Relaxed structures: NiAgC4N4

In NiAgC4N4, every Ni atom was replaced by Pd or Pt. Each began in the structure of NiAgC4N4, and the atoms and the lattice relaxed within its symmetry.

PdAgC4N4 (Cmcm), relaxed in rVV10 (doubtful: two programs disagree under rVV10):
{"group": "Cmcm", "cell": {"a": 10.595, "b": 10.654, "c": 6.404}, "sites": [["Ag", "4c", 0, 0.1178, 0.75], ["C", "4c", 0, 0.1948, 0.25], ["C", "4c", 0, 0.4293, 0.75], ["C", "8g", 0.1891, 0.3827, 0.25], ["N", "4c", 0, 0.0852, 0.25], ["N", "4c", 0, 0.3198, 0.75], ["N", "8g", 0.2009, 0.1176, 0.75], ["Pd", "4c", 0, 0.3829, 0.25]]}

PdAgC4N4 (Cmcm), relaxed in r2SCAN+rVV10:
{"group": "Cmcm", "cell": {"a": 10.48, "b": 10.528, "c": 6.275}, "sites": [["Ag", "4c", 0, 0.0998, 0.75], ["C", "4c", 0, 0.2128, 0.25], ["C", "4c", 0, 0.411, 0.75], ["C", "8g", 0.1891, 0.4008, 0.25], ["N", "4c", 0, 0.1026, 0.25], ["N", "4c", 0, 0.3009, 0.75], ["N", "8g", 0.2005, 0.0997, 0.75], ["Pd", "4c", 0, 0.4013, 0.25]]}

PtAgC4N4 (Cmcm), unstable to distortion according to a learned potential, relaxed in rVV10 (doubtful: two programs disagree under rVV10):
{"group": "Cmcm", "cell": {"a": 10.607, "b": 10.619, "c": 6.518}, "sites": [["Ag", "4c", 0, 0.0534, 0.75], ["C", "4c", 0, 0.2593, 0.25], ["C", "4c", 0, 0.364, 0.75], ["C", "8g", 0.1886, 0.4469, 0.25], ["N", "4c", 0, 0.1495, 0.25], ["N", "4c", 0, 0.2544, 0.75], ["N", "8g", 0.2017, 0.0544, 0.75], ["Pt", "4c", 0, 0.4483, 0.25]]}

PtAgC4N4 (Cmcm), unstable to distortion according to a learned potential, relaxed in r2SCAN+rVV10:
{"group": "Cmcm", "cell": {"a": 10.467, "b": 10.488, "c": 6.4}, "sites": [["Ag", "4c", 0, 0.0717, 0.75], ["C", "4c", 0, 0.2411, 0.25], ["C", "4c", 0, 0.3824, 0.75], ["C", "8g", 0.1887, 0.4287, 0.25], ["N", "4c", 0, 0.1305, 0.25], ["N", "4c", 0, 0.2721, 0.75], ["N", "8g", 0.2008, 0.0721, 0.75], ["Pt", "4c", 0, 0.4297, 0.25]]}

PtAgC4N4 (Cmcm), held on the lattice of NiAgC4N4, relaxed in r2SCAN+D3(BJ) (doubtful: two programs disagree under rVV10):
{"group": "Cmcm", "cell": {"a": 10.167, "b": 10.237, "c": 6.144}, "sites": [["Ag", "4c", 0, 0.073, 0.75], ["C", "4c", 0, 0.2389, 0.25], ["C", "4c", 0, 0.3834, 0.75], ["C", "8g", 0.1895, 0.4265, 0.25], ["N", "4c", 0, 0.1265, 0.25], ["N", "4c", 0, 0.2712, 0.75], ["N", "8g", 0.1977, 0.0752, 0.75], ["Pt", "4c", 0, 0.4279, 0.25]]}

PtAgC4N4 (Cmcm), held on the lattice of NiAgC4N4, relaxed in rVV10 (doubtful: two programs disagree under rVV10):
{"group": "Cmcm", "cell": {"a": 10.303, "b": 10.39, "c": 6.181}, "sites": [["Ag", "4c", 0, 0.072, 0.75], ["C", "4c", 0, 0.2401, 0.25], ["C", "4c", 0, 0.3822, 0.75], ["C", "8g", 0.1896, 0.4275, 0.25], ["N", "4c", 0, 0.1284, 0.25], ["N", "4c", 0, 0.2707, 0.75], ["N", "8g", 0.1981, 0.0742, 0.75], ["Pt", "4c", 0, 0.429, 0.25]]}

PtAgC4N4 (Cmcm), held on the lattice of NiAgC4N4, relaxed in r2SCAN+rVV10:
{"group": "Cmcm", "cell": {"a": 10.17, "b": 10.241, "c": 6.075}, "sites": [["Ag", "4c", 0, 0.0722, 0.75], ["C", "4c", 0, 0.2397, 0.25], ["C", "4c", 0, 0.3826, 0.75], ["C", "8g", 0.1895, 0.4271, 0.25], ["N", "4c", 0, 0.1272, 0.25], ["N", "4c", 0, 0.2703, 0.75], ["N", "8g", 0.1977, 0.0748, 0.75], ["Pt", "4c", 0, 0.4287, 0.25]]}
